Relaxed point defects in Bi2TeO6 (Cmce)

Each is one defect in a periodic cell, named by the atoms that it adds and removes. Nearby atoms may have rearranged, and its site needn't be the most stable one. Unless it was free, the lattice is the bulk crystal's, which may come from another functional.

O in place of one Te atom (Bi16O49Te7, charge -5, atomic moments summing to 0.9 μB), loosely relaxed in r2SCAN:
72
Lattice="2.6933 -8.3323 5.3858 2.6933 -8.3323 -5.3858 8.0799 8.3323 0" pbc="T T T"
Bi 5.485 -5.451 -5.313
O 9.375 -4.094 -4.065
O 9.07 -0.704 -4.142
O 4.025 -4.252 -4.025
O 6.698 -4.167 -3.969
O 4.007 -9.099 -3.678
O 5.321 -6.639 -3.129
O 8.048 1.725 -3.11
Bi 8.08 -5.442 -2.778
Te 5.448 -8.434 -2.659
Te 8.06 -0.118 -2.706
Bi 2.704 -5.447 -2.604
Bi 5.367 -2.937 -2.579
Bi 10.723 -2.883 -2.563
O 5.769 -10.199 -2.114
O 7.938 -1.908 -2.136
O 4.429 0.159 -1.678
O 9.72 0.261 -1.663
O 7.053 -7.882 -1.623
O 4.123 -4.272 -1.376
O 9.392 -4.192 -1.352
O 9.411 4.16 -1.432
O 4.056 -12.49 -1.327
O 6.759 -12.487 -1.282
O 6.73 -4.21 -1.259
O 9.739 -8.104 -1.07
O 4.32 -8.008 -1.093
O 7.024 0.441 -1.079
O 7.94 6.134 -0.433
O 5.825 -14.627 -0.314
O 8.062 -10.168 -0.301
O 5.635 -1.893 -0.348
O 10.87 -1.852 -0.307
Bi 5.399 -11.267 0.041
Te 2.697 -8.331 -0.031
Te 8.106 -8.333 -0.004
Bi 8.029 -2.92 -0.028
Bi 1.969 -2.076 -0.049
Te 5.449 -0.064 -0.022
Bi 10.759 -5.604 0.125
Bi 5.276 -5.397 0.119
Bi 8.119 2.997 0.066
O 2.65 -6.469 0.245
O 8.188 -6.502 0.33
O 5.261 1.763 0.339
O 4.929 -15.002 0.582
O 9.1 -0.266 0.908
O 6.421 -8.508 0.978
O 3.886 -0.511 1.09
O 12.116 -4.281 1.327
O 9.427 -4.282 1.366
O 4.096 -4.159 1.441
O 6.753 -4.207 1.367
O 9.344 4.24 1.408
O 3.76 -8.619 1.587
O 6.525 -0.452 1.595
O 9.072 -8.737 1.661
O 7.658 1.88 2.181
O 5.334 -6.534 2.522
Te 8.126 0.091 2.617
Te 5.419 -8.397 2.677
Bi 8.018 -5.459 2.688
Bi 2.684 -5.427 2.68
Bi 10.719 -2.927 2.724
O 5.538 -10.282 2.753
Bi 5.344 -2.894 2.792
O 8.322 -1.774 2.988
O 9.607 0.69 3.488
O 6.728 -4.174 4.009
O 9.387 -4.221 3.973
O 4.472 -8.437 4.282
Bi 8.414 -2.56 5.292

Bi in place of one O atom (Bi17O47Te8, charge +1), loosely relaxed in r2SCAN:
72
Lattice="2.6933 -8.3323 5.3858 2.6933 -8.3323 -5.3858 8.0799 8.3323 0" pbc="T T T"
O 9.123 -0.52 -4.332
O 6.736 -4.136 -4.078
O 3.68 -8.837 -3.902
O 4.433 -5.426 -3.576
O 8.314 1.904 -3.065
Te 5.368 -8.272 -2.94
Bi 8.177 -5.527 -2.71
Bi 10.623 -2.947 -2.707
Te 8.092 0.019 -2.722
O 5.456 -10.139 -2.581
Bi 2.439 -5.993 -2.541
Bi 6.252 -2.556 -2.397
O 8.329 -2.231 -2.316
O 6.9 -7.858 -1.594
O 4.267 0.298 -1.634
O 9.758 0.201 -1.55
O 4.05 -12.409 -1.354
O 4.006 -3.958 -1.438
O 6.733 -12.366 -1.288
O 9.542 -4.317 -1.311
O 6.756 4.109 -1.34
O 9.437 4.069 -1.292
O 6.871 -4.235 -1.231
O 9.63 -7.867 -1.051
O 4.283 -8.31 -0.963
O 6.791 0.864 -0.881
Bi 5.1 -10.664 -0.562
O 7.928 -10.128 -0.469
O 8.028 6.427 -0.473
O 5.865 -1.715 -0.335
O 10.767 -1.931 -0.162
Te 7.972 -8.296 -0.048
Bi 11.015 -5.516 0.014
Bi 2.687 -2.916 0
Te 5.377 0.071 0.042
Bi 5.533 -5.472 0.121
Bi 8.361 -2.984 0.081
Te 10.742 -0.036 0.106
Bi 8.158 2.791 0.13
O 2.619 -6.506 0.335
O 7.807 -6.465 0.391
O 5.143 -14.95 0.46
O 4.838 1.801 0.59
O 3.817 -0.645 0.916
O 6.333 -8.748 1.126
O 9.04 -0.308 1.066
O 4.098 -4.163 1.317
O 6.744 4.085 1.322
O 9.613 -4.332 1.367
O 1.367 -4.189 1.412
O 6.833 -4.217 1.389
O 4.408 -12.562 1.492
O 9.054 -8.638 1.479
O 3.651 -8.657 1.755
O 6.308 -0.167 1.76
Bi 6.406 -11.72 1.878
O 5.295 -6.454 2.351
O 7.962 1.885 2.384
Bi 8.172 -5.527 2.625
Te 5.324 -8.295 2.725
Bi 2.805 -5.371 2.669
Te 7.991 0.037 2.718
Bi 10.879 -2.969 2.831
Bi 5.476 -2.84 2.772
O 7.999 -1.809 3.03
O 5.218 -10.134 3.15
O 9.609 0.39 3.759
O 6.797 -4.164 3.986
O 4.224 -7.9 4.325
Bi 5.532 -5.544 5.287
Bi 8.132 -2.931 5.27
Te 10.681 -0.078 5.337

Bi in place of one O atom (Bi17O47Te8, charge +3), loosely relaxed in r2SCAN:
72
Lattice="2.6933 -8.3323 5.3858 2.6933 -8.3323 -5.3858 8.0799 8.3323 0" pbc="T T T"
Te 10.76 -0.182 -5.228
O 9.101 -0.764 -4.141
O 6.83 -4.238 -3.96
O 9.479 -4.105 -3.952
O 4.016 -9.221 -3.768
O 5.219 -6.675 -3.27
O 8.311 1.668 -2.951
Te 5.421 -8.426 -2.683
Bi 8.215 -5.434 -2.68
Te 8.02 -0.148 -2.654
Bi 5.506 -2.904 -2.63
Bi 10.883 -2.947 -2.543
Bi 2.652 -5.545 -2.405
O 7.682 -1.972 -2.323
O 5.606 -10.152 -1.962
O 6.959 -7.79 -1.605
O 9.672 -0.398 -1.565
O 12.003 -4.554 -1.529
O 4.323 0.229 -1.548
O 4.013 -4.206 -1.41
O 9.393 4.18 -1.439
O 6.708 -4.193 -1.305
O 4.177 -7.838 -1.246
O 9.373 -4.076 -1.226
O 9.652 -7.933 -1.131
O 7.016 0.385 -1.023
O 5.523 -1.934 -0.4
O 8.085 6.394 -0.419
O 8.024 -10.108 -0.308
Bi 2.669 -2.815 -0.16
Bi 5.389 -13.721 -0.149
O 2.28 -6.482 -0.101
O 3.282 -10.139 -0.024
Te 2.717 -8.342 -0.04
Te 8.087 -8.25 -0.046
Bi 7.914 -2.776 -0.018
Te 5.439 -0.107 0.046
Bi 7.962 2.924 0.001
Bi 5.472 -5.437 0.076
Bi 3.095 2.722 0.123
Bi 10.37 -5.499 0.158
O 8.071 -6.389 0.32
Bi 5.529 -10.598 0.36
O 5.295 1.742 0.454
O 6.393 -8.509 0.977
O 6.782 -12.677 1.178
O 4.104 -12.622 1.205
O 1.339 -4.053 1.192
O 4.005 -4.108 1.184
O 3.931 -0.616 1.203
O 9.348 -0.474 1.163
O 6.695 -4.124 1.375
O 9.346 -4.126 1.447
O 3.813 -7.93 1.53
O 9.086 -8.561 1.608
O 6.601 -0.554 1.573
Bi 2.619 -5.523 2.183
O 7.978 1.79 2.171
O 5.655 -6.322 2.457
O 5.256 -10.041 2.695
Te 5.386 -8.15 2.734
Bi 7.946 -5.4 2.703
Bi 10.64 -2.804 2.744
Te 8.155 0.005 2.694
Bi 5.226 -2.913 2.828
O 8.283 -1.821 3.123
O 3.94 -4.385 3.834
O 9.605 0.484 3.86
O 6.723 -4.094 4.078
O 9.378 -4.081 4.082
O 4.328 -7.924 4.282
Bi 8.108 -2.787 5.354

Bi in place of one O atom (Bi17O47Te8, charge +5), loosely relaxed in r2SCAN:
72
Lattice="2.6933 -8.3323 5.3858 2.6933 -8.3323 -5.3858 8.0799 8.3323 0" pbc="T T T"
O 9.171 -0.445 -4.293
O 6.577 -4.227 -4.043
O 9.293 -4.151 -4.017
O 3.817 -8.794 -3.819
O 5.265 -6.495 -3.172
O 8.195 1.848 -2.938
Te 5.395 -8.303 -2.767
Bi 10.628 -2.861 -2.768
Bi 7.971 -5.42 -2.659
Te 8.046 -0.029 -2.732
Bi 5.585 -2.723 -2.512
O 5.509 -10.157 -2.412
O 7.898 -1.886 -2.419
Bi 2.315 -5.836 -2.09
O 6.957 -7.908 -1.659
O 9.705 0.135 -1.645
O 4.339 0.418 -1.503
O 3.988 -12.322 -1.416
O 4.003 -4.211 -1.439
O 9.411 -4.156 -1.356
O 6.735 -4.109 -1.294
O 9.326 4.149 -1.29
O 6.623 -12.535 -1.156
O 4.293 -8.077 -1.082
O 9.698 -7.908 -1.07
O 7.064 0.337 -1.042
O 5.506 -1.91 -0.351
Bi 3.381 2.255 -0.399
O 8.16 6.467 -0.374
Bi 4.999 -10.662 -0.295
O 8.148 -10.109 -0.334
O 10.892 -1.867 -0.271
Bi 2.705 -2.87 -0.121
Te 8.066 -8.262 -0.047
Bi 10.906 -5.357 -0.004
Bi 8.154 -2.869 -0.012
Te 0.024 -0.036 0.006
Te 10.739 -0.007 0.031
O 2.51 -6.449 0.136
Bi 5.439 -5.387 0.091
Te 5.523 -0.091 0.058
O 7.972 -6.408 0.246
Bi 7.879 2.904 0.159
O 5.429 1.803 0.368
O 5.299 -14.867 0.482
Bi 6.482 -13.115 0.94
O 6.442 -8.6 1.042
O 3.83 -0.325 1.027
O 9.208 -0.367 1.114
O 4.411 -12.504 1.249
O 6.819 -4.129 1.342
O 9.594 -4.135 1.318
O 9.339 4.215 1.329
O 4.039 -4.152 1.393
O 3.769 -8.526 1.611
O 9.09 -8.491 1.655
O 6.527 -0.448 1.656
O 8.066 1.852 2.351
O 5.462 -6.441 2.517
Bi 8.252 -5.445 2.453
Bi 2.586 -5.344 2.621
Te 5.399 -8.314 2.664
Bi 5.35 -2.948 2.845
Te 8.121 0.031 2.759
Bi 10.687 -2.783 2.889
O 5.466 -10.127 3.024
O 8.278 -1.802 3.112
O 9.713 0.467 3.845
O 6.779 -4.282 3.974
O 9.375 -4.106 4.049
O 4.313 -7.931 4.322
Bi 7.923 -2.89 5.341

Bi in place of one O atom (Bi17O47Te8, charge -1), loosely relaxed in r2SCAN:
72
Lattice="2.6933 -8.3323 5.3858 2.6933 -8.3323 -5.3858 8.0799 8.3323 0" pbc="T T T"
Te 10.757 -0.102 -5.267
O 9.012 -0.562 -4.226
O 6.769 -4.209 -3.974
O 9.422 -4.061 -3.942
O 3.889 -9.072 -3.76
O 5.474 -6.726 -3.274
O 8.258 1.799 -2.93
Bi 8.18 -5.478 -2.751
Te 5.427 -8.498 -2.659
Bi 5.414 -2.912 -2.662
Te 8.058 -0.064 -2.629
Bi 10.902 -2.9 -2.537
Bi 2.449 -5.577 -2.263
O 7.915 -1.917 -2.293
O 5.395 -10.286 -2.02
O 3.597 -1.394 -1.89
O 9.799 -0.019 -1.715
O 7.01 -7.997 -1.555
O 4.023 -4.212 -1.468
O 9.352 4.348 -1.497
O 12.182 -4.458 -1.421
O 6.772 -4.241 -1.349
O 9.451 -4.163 -1.311
O 4.316 -7.897 -1.208
O 9.712 -7.888 -1.053
O 7.162 0.356 -0.984
O 8.062 6.461 -0.408
O 8.288 -10.13 -0.258
O 10.956 -1.935 -0.283
O 2.244 -6.169 -0.205
O 5.735 -2.119 -0.197
Bi 2.698 -2.798 -0.119
Bi 7.936 -2.84 -0.11
Bi 5.659 -13.576 -0.021
Bi 10.696 -11.128 0.016
Te 8.116 -8.301 0.009
Bi 5.442 -5.512 -0.04
Te 5.436 -0.22 0.034
Te 10.703 -0.009 0
Bi 3.341 2.567 0.019
Bi 10.54 -5.425 0.067
Bi 7.905 2.975 0.083
Bi 5.118 -10.546 0.311
O 8.027 -6.446 0.34
O 5.392 2.023 0.413
O 6.468 -8.62 1.049
O 6.688 -12.144 1.125
O 4.004 -4.159 1.146
O 8.996 -0.49 1.069
O 12.126 -4.201 1.176
O 9.37 4.303 1.25
O 3.853 -0.866 1.336
O 6.659 -4.321 1.43
O 9.403 -4.135 1.356
O 6.393 -0.353 1.727
O 9.064 -8.474 1.761
O 4.628 -6.82 1.806
O 4.146 -9.437 2.022
Bi 2.614 -5.573 2.181
O 7.929 1.845 2.233
Bi 8.159 -5.449 2.653
Bi 5.298 -3.05 2.749
Te 8.063 0.015 2.686
Te 5.409 -8.229 2.769
Bi 10.508 -2.724 2.773
O 8.124 -1.818 3.144
O 6.688 -7.057 3.459
O 4.109 -4.641 3.67
O 9.666 0.417 3.664
O 6.795 -4.156 4.056
O 9.364 -4.045 4.105
O 4.359 -7.934 4.366

Bi in place of one O atom (Bi17O47Te8, charge -3), loosely relaxed in r2SCAN:
72
Lattice="2.6933 -8.3323 5.3858 2.6933 -8.3323 -5.3858 8.0799 8.3323 0" pbc="T T T"
O 9.297 -0.419 -4.196
O 4.051 -4.333 -4.052
O 6.676 -4.083 -4.123
O 9.334 -4.009 -4.004
O 3.854 -8.782 -3.842
O 5.398 -6.405 -3.225
O 8.015 1.812 -3.121
Te 5.54 -8.293 -2.975
Bi 2.715 -5.586 -2.735
Bi 8.091 -5.431 -2.75
Bi 5.31 -2.923 -2.677
Bi 10.75 -2.877 -2.671
Te 8.139 0.002 -2.675
O 5.815 -10.229 -2.362
O 2.61 -1.968 -2.236
O 8.383 -1.775 -2.161
O 7.324 -7.826 -1.771
O 4.401 0.477 -1.636
O 9.658 0.547 -1.592
O 4.031 -4.212 -1.374
O 12.127 -4.233 -1.369
O 6.637 -4.088 -1.41
O 9.437 -4.046 -1.283
O 9.409 4.031 -1.296
O 7.101 0.413 -1.026
O 3.34 -9.719 -0.771
O 9.959 -8.11 -0.846
O 3.79 -7.107 -0.533
O 5.476 -1.799 -0.527
O 8.233 -10.223 -0.426
Bi 5.319 -8.748 -0.313
O 8.185 6.445 -0.34
Bi 2.612 -2.941 -0.101
Te 5.452 0.023 -0.091
Bi 5.424 -11.643 -0.039
Te 8.255 -8.23 -0.006
Bi 10.609 -5.517 0.005
Bi 7.978 -2.852 -0.049
Te 0.037 -0.028 0.004
Bi 2.861 2.8 0.013
Bi 5.434 -5.353 0.098
Te 10.483 0.055 0.104
Bi 7.924 2.905 0.236
O 8.432 -6.271 0.259
O 5.439 -14.864 0.426
O 5.357 1.857 0.386
O 9.25 -1.127 0.769
O 3.728 -0.335 0.79
O 9.74 1.539 0.93
O 3.955 -4.283 1.234
O 4.071 -12.595 1.396
O 6.745 -4.19 1.393
O 9.495 -4.089 1.361
O 9.368 4.137 1.384
O 6.315 -0.45 1.536
O 3.613 -8.711 1.578
O 9.296 -8.843 1.718
O 5.107 -6.41 2.373
Bi 2.795 -5.548 2.622
Bi 8.182 -5.354 2.615
O 7.516 2.046 2.572
Te 5.39 -8.332 2.746
Te 8.014 0.015 2.684
Bi 10.868 -2.901 2.816
Bi 5.435 -2.757 2.87
O 7.798 -1.928 3.06
O 9.792 0.319 3.848
O 6.791 -4.191 4.027
O 9.411 -4.077 4.034
O 4.116 -4.3 4.05
O 4.382 -7.999 4.347
Bi 7.972 -2.76 5.243

Bi in place of one O atom (Bi17O47Te8, charge +4, atomic moments summing to 0.9 μB), loosely relaxed in r2SCAN:
72
Lattice="2.6933 -8.3323 5.3858 2.6933 -8.3323 -5.3858 8.0799 8.3323 0" pbc="T T T"
O 9.148 -0.681 -4.196
O 6.836 -4.231 -3.969
O 9.484 -4.102 -3.945
O 3.941 -9.077 -3.799
O 5.251 -6.628 -3.246
O 8.314 1.681 -2.935
Te 5.421 -8.385 -2.684
Bi 8.207 -5.428 -2.678
Te 8.025 -0.132 -2.651
Bi 5.51 -2.907 -2.635
Bi 10.897 -2.957 -2.529
Bi 2.647 -5.591 -2.362
O 7.716 -1.968 -2.377
O 5.519 -10.14 -2.014
O 6.96 -7.802 -1.599
O 9.673 -0.405 -1.57
O 12.014 -4.58 -1.495
O 4.291 0.23 -1.532
O 4.017 -4.219 -1.412
O 9.396 4.154 -1.424
O 6.716 -4.187 -1.31
O 4.173 -7.814 -1.244
O 9.388 -4.077 -1.232
O 9.663 -7.943 -1.128
O 7.01 0.369 -1.026
O 8.122 6.369 -0.455
O 5.52 -1.935 -0.402
O 8.002 -10.107 -0.311
Bi 2.684 -2.847 -0.163
Bi 5.387 -13.718 -0.103
O 2.27 -6.486 -0.109
O 3.282 -10.137 -0.022
Te 2.714 -8.344 -0.038
Te 8.09 -8.252 -0.043
Bi 7.919 -2.777 -0.024
Te 5.431 -0.111 0.05
Bi 7.955 2.923 0.013
Bi 5.412 5.529 -0.026
Bi 10.362 -5.516 0.147
Bi 5.483 -5.441 0.077
Bi 3.099 2.725 0.116
Te 8.071 8.124 0.066
Bi 5.533 -10.584 0.342
O 8.07 -6.392 0.317
O 5.308 1.734 0.46
O 6.392 -8.509 0.988
O 6.796 -12.66 1.153
O 4.1 -12.626 1.218
O 1.342 -4.055 1.21
O 4.007 -4.13 1.188
O 3.913 -0.611 1.206
O 9.357 -0.481 1.18
O 6.691 -4.115 1.381
O 9.332 -4.136 1.433
O 3.805 -7.923 1.538
O 9.101 -8.56 1.601
O 6.599 -0.569 1.581
Bi 2.616 -5.537 2.198
O 8.018 1.777 2.198
O 5.639 -6.326 2.474
O 5.227 -10.034 2.702
Te 5.378 -8.152 2.731
Bi 7.948 -5.4 2.704
Bi 10.658 -2.848 2.715
Te 8.143 -0.012 2.693
Bi 5.218 -2.934 2.816
O 8.316 -1.817 3.147
O 3.923 -4.423 3.842
O 9.635 0.507 3.891
O 6.72 -4.081 4.079
O 9.375 -4.096 4.081
O 4.295 -7.894 4.315

Bi in place of one Te atom (Bi17O48Te7, charge -3), loosely relaxed in r2SCAN:
72
Lattice="2.6933 -8.3323 5.3858 2.6933 -8.3323 -5.3858 8.0799 8.3323 0" pbc="T T T"
Bi 5.381 -5.428 -5.288
O 9.012 -0.595 -4.105
O 4.09 -4.099 -4.01
O 6.748 -4.142 -4.027
O 3.898 -8.883 -3.513
O 8.021 1.812 -3.052
O 5.335 -6.523 -3.035
Bi 2.735 -5.454 -2.868
Bi 8.105 -5.454 -2.765
Bi 10.74 -2.884 -2.671
Te 5.439 -8.361 -2.618
Bi 5.398 -2.828 -2.552
Te 8.025 -0.027 -2.632
O 5.734 -10.17 -2.172
O 7.923 -1.839 -2.14
O 4.401 0.314 -1.679
O 7.045 -7.888 -1.599
O 9.671 0.368 -1.587
O 4.048 -12.433 -1.377
O 9.43 -4.152 -1.374
O 9.451 4.074 -1.399
O 6.75 -12.48 -1.317
O 4.033 -4.106 -1.346
O 6.736 -4.147 -1.33
O 9.703 -7.939 -1.081
O 4.356 -7.943 -0.988
O 6.968 0.479 -1.029
O 8.246 -10.155 -0.384
O 10.872 -1.824 -0.402
O 8.297 6.105 -0.366
O 5.465 -1.836 -0.348
Bi 2.518 -2.852 -0.128
Bi 5.387 -16.657 -0.002
Bi 5.381 -11.196 -0.04
Te 2.696 -8.33 0.001
Te 8.122 -8.327 0.002
Bi 5.358 -5.409 0.034
Bi 8.104 -2.921 -0.033
Te 5.353 -0.004 -0.001
Bi 8.076 2.87 0.043
Bi 10.937 -5.469 0.125
O 5.22 -14.42 0.353
O 2.603 -6.503 0.403
O 8.017 -6.496 0.352
O 5.232 1.825 0.38
O 6.509 -8.812 1.029
O 9.116 -0.385 0.987
O 3.772 -0.39 1.081
O 6.732 -4.184 1.332
O 9.435 -4.232 1.343
O 6.71 4.157 1.316
O 4.014 -12.408 1.395
O 4.04 -4.185 1.38
O 9.413 4.109 1.375
O 3.805 -8.696 1.587
O 6.429 -0.442 1.602
O 9.077 -8.653 1.678
O 5.561 -6.495 2.142
O 7.73 1.843 2.171
Te 5.451 -8.306 2.633
Bi 8.063 -5.503 2.553
Te 8.034 0.035 2.616
Bi 2.715 -5.445 2.671
Bi 5.354 -2.876 2.755
Bi 10.732 -2.87 2.865
O 8.147 -1.801 3.04
O 5.453 -10.144 3.052
O 9.573 0.568 3.507
O 6.71 -4.189 4.025
O 9.375 -4.218 4.013
O 4.466 -7.734 4.106
Bi 8.053 -2.902 5.29

Bi in place of one Te atom (Bi17O48Te7, charge -1), loosely relaxed in r2SCAN:
72
Lattice="2.6933 -8.3323 5.3858 2.6933 -8.3323 -5.3858 8.0799 8.3323 0" pbc="T T T"
Bi 5.399 -5.445 -5.295
O 9.063 -0.484 -4.211
O 4.058 -4.16 -4.025
O 6.744 -4.164 -4.033
O 3.849 -8.807 -3.622
O 5.328 -6.508 -3.047
O 8.005 1.829 -3.048
Bi 8.097 -5.459 -2.776
Bi 2.715 -5.445 -2.784
Te 5.418 -8.343 -2.651
Te 8.05 -0.008 -2.662
Bi 5.389 -2.858 -2.603
Bi 10.747 -2.89 -2.631
O 5.605 -10.167 -2.237
O 8.055 -1.837 -2.236
O 4.356 0.362 -1.656
O 7.017 -7.903 -1.597
O 9.676 0.38 -1.601
O 4.037 -12.474 -1.356
O 1.348 -4.159 -1.36
O 6.734 -12.484 -1.332
O 9.423 -4.157 -1.347
O 4.032 -4.132 -1.344
O 6.731 -4.148 -1.344
O 9.689 -7.937 -1.085
O 4.326 -7.944 -1.035
O 6.982 0.422 -1.049
O 8.199 -10.159 -0.376
O 5.444 -1.836 -0.371
O 10.859 -1.83 -0.382
O 8.176 6.339 -0.375
Bi 5.374 -11.203 -0.064
Bi 2.657 -2.864 -0.097
Bi 8.066 -2.889 -0.063
Te 2.696 -8.33 0.001
Te 8.104 -8.328 0.004
Bi 0.004 0.004 -0.001
Te 5.369 -0.002 -0.004
Bi 10.807 -5.46 0.097
Bi 5.399 -5.439 0.063
Bi 8.089 2.875 0.065
O 5.308 -14.664 0.373
O 2.614 -6.497 0.379
O 8.027 -6.494 0.374
O 5.28 1.831 0.373
O 6.494 -8.759 1.05
O 9.148 -0.387 1.037
O 3.782 -0.387 1.084
O 4.044 -4.173 1.348
O 6.736 -4.182 1.343
O 9.433 -4.197 1.344
O 6.731 4.156 1.332
O 12.117 -4.169 1.36
O 9.429 4.146 1.354
O 3.798 -8.706 1.6
O 6.455 -0.427 1.597
O 9.12 -8.695 1.654
O 5.428 -6.494 2.233
O 7.866 1.838 2.237
Bi 8.074 -5.472 2.602
Bi 2.714 -5.44 2.628
Te 5.425 -8.323 2.661
Te 8.055 0.015 2.651
Bi 5.368 -2.87 2.77
Bi 10.75 -2.878 2.782
O 5.465 -10.158 3.051
O 8.147 -1.82 3.052
O 9.623 0.482 3.623
O 6.721 -4.165 4.032
O 9.409 -4.167 4.025
O 4.41 -7.84 4.207
Bi 8.06 -2.884 5.296

Bi in place of one Te atom (Bi17O48Te7, charge -2, atomic moments summing to 0.9 μB), loosely relaxed in r2SCAN:
72
Lattice="2.6933 -8.3323 5.3858 2.6933 -8.3323 -5.3858 8.0799 8.3323 0" pbc="T T T"
Bi 5.396 -5.436 -5.286
O 9.046 -0.575 -4.141
O 4.071 -4.134 -4.016
O 6.746 -4.149 -4.029
O 3.888 -8.855 -3.566
O 8.028 1.811 -3.058
O 5.327 -6.517 -3.036
Bi 8.106 -5.453 -2.768
Bi 2.724 -5.446 -2.813
Te 5.432 -8.356 -2.631
Bi 10.744 -2.888 -2.645
Bi 5.399 -2.837 -2.573
Te 8.039 -0.026 -2.647
O 5.688 -10.172 -2.2
O 7.957 -1.843 -2.178
O 4.383 0.331 -1.667
O 7.036 -7.895 -1.6
O 9.679 0.356 -1.598
O 4.044 -12.458 -1.365
O 9.425 -4.155 -1.36
O 9.432 4.135 -1.378
O 6.739 -12.489 -1.323
O 4.029 -4.11 -1.342
O 6.731 -4.146 -1.335
O 9.697 -7.946 -1.079
O 4.348 -7.956 -1.006
O 6.975 0.465 -1.043
O 8.223 -10.162 -0.381
O 5.465 -1.833 -0.359
O 10.867 -1.831 -0.379
O 8.259 6.224 -0.384
Bi 5.381 -11.201 -0.05
Bi 2.58 -2.848 -0.119
Te 2.697 -8.33 0.001
Te 8.111 -8.331 0.004
Bi 5.374 -5.423 0.045
Bi 8.084 -2.906 -0.044
Te 5.365 0.001 -0.003
Bi 10.874 -5.473 0.116
Bi 8.076 2.876 0.054
O 5.242 -14.544 0.375
O 2.611 -6.496 0.377
O 8.017 -6.498 0.361
O 5.257 1.832 0.378
O 6.503 -8.799 1.043
O 9.128 -0.373 1.005
O 3.78 -0.383 1.079
O 6.733 -4.184 1.334
O 9.434 -4.223 1.342
O 6.72 4.162 1.323
O 4.029 -12.464 1.375
O 4.04 -4.177 1.365
O 9.416 4.135 1.363
O 3.799 -8.684 1.597
O 6.441 -0.434 1.602
O 9.098 -8.668 1.664
O 5.529 -6.49 2.177
O 7.783 1.844 2.202
Te 5.438 -8.306 2.648
Bi 8.058 -5.494 2.573
Bi 2.71 -5.439 2.643
Te 8.044 0.028 2.631
Bi 5.353 -2.877 2.762
Bi 10.735 -2.876 2.809
O 8.154 -1.81 3.04
O 5.448 -10.143 3.059
O 9.588 0.531 3.565
O 6.713 -4.181 4.028
O 9.392 -4.189 4.017
O 4.434 -7.755 4.141
Bi 8.049 -2.893 5.288
Bi 2.698 -8.327 5.385

Te in place of one O atom (Bi16O47Te9, charge +2), loosely relaxed in r2SCAN:
72
Lattice="2.6933 -8.3323 5.3858 2.6933 -8.3323 -5.3858 8.0799 8.3323 0" pbc="T T T"
O 9.101 -0.526 -4.266
O 6.685 -4.177 -3.993
O 9.442 -4.124 -4.009
O 3.676 -8.657 -3.721
Te 3.259 -3.924 -3.343
O 5.018 -6.427 -2.956
O 8.228 1.802 -2.958
Te 5.336 -8.262 -2.76
Bi 8.206 -5.435 -2.689
Bi 10.807 -2.894 -2.742
Te 8.009 -0.045 -2.711
O 5.56 -10.144 -2.631
Bi 5.83 -2.628 -2.467
O 7.94 -1.896 -2.353
Bi 2.543 -6.365 -2.342
O 6.894 -7.875 -1.671
O 9.597 -0.06 -1.582
O 4.155 -12.444 -1.492
O 9.555 -4.143 -1.354
O 4.21 -4.05 -1.427
O 4.309 0.834 -1.44
O 6.887 -4.085 -1.26
O 9.437 3.968 -1.347
O 6.76 4.186 -1.31
O 4.236 -8.243 -1.081
O 9.587 -7.841 -1.062
O 6.989 0.396 -1.081
Bi 5.414 -10.879 -0.528
O 8.096 -10.101 -0.453
O 5.241 -1.666 -0.396
O 8.158 6.569 -0.395
O 10.745 -1.983 -0.232
Bi 2.731 -2.935 -0.105
Te 7.991 -8.274 -0.045
Te 13.386 -8.276 0.025
Bi 11.009 -5.394 -0.002
Bi 8.342 -2.898 0.042
Te 5.379 0.153 0.024
Bi 3.024 2.717 -0.041
Bi 5.589 -5.447 0.061
Te 10.696 -0.155 0.119
Bi 8.069 2.851 0.091
O 2.507 -6.614 0.213
O 7.893 -6.432 0.317
O 5.44 1.992 0.465
O 5.053 -14.852 0.684
O 6.445 -8.659 1.013
O 3.647 0.023 0.978
O 4.129 -12.217 1.116
O 9.069 -0.41 1.164
O 1.373 -4.18 1.296
O 4.1 -4.161 1.257
O 6.864 -4.18 1.372
O 9.592 -4.219 1.35
O 9.073 -8.559 1.644
O 6.375 -0.357 1.637
O 3.673 -8.676 1.664
O 5.26 -6.387 2.277
O 7.917 1.858 2.352
Bi 8.232 -5.477 2.607
Bi 2.857 -5.445 2.58
Te 5.366 -8.214 2.721
Bi 5.542 -2.901 2.731
Te 7.988 0.034 2.744
Bi 10.906 -2.878 2.821
O 5.232 -10.7 2.898
O 7.988 -1.805 3.119
O 9.54 0.471 3.865
O 6.826 -4.239 4.02
O 4.122 -4.153 4.071
O 4.066 -7.596 4.401
Bi 8.11 -2.891 5.312
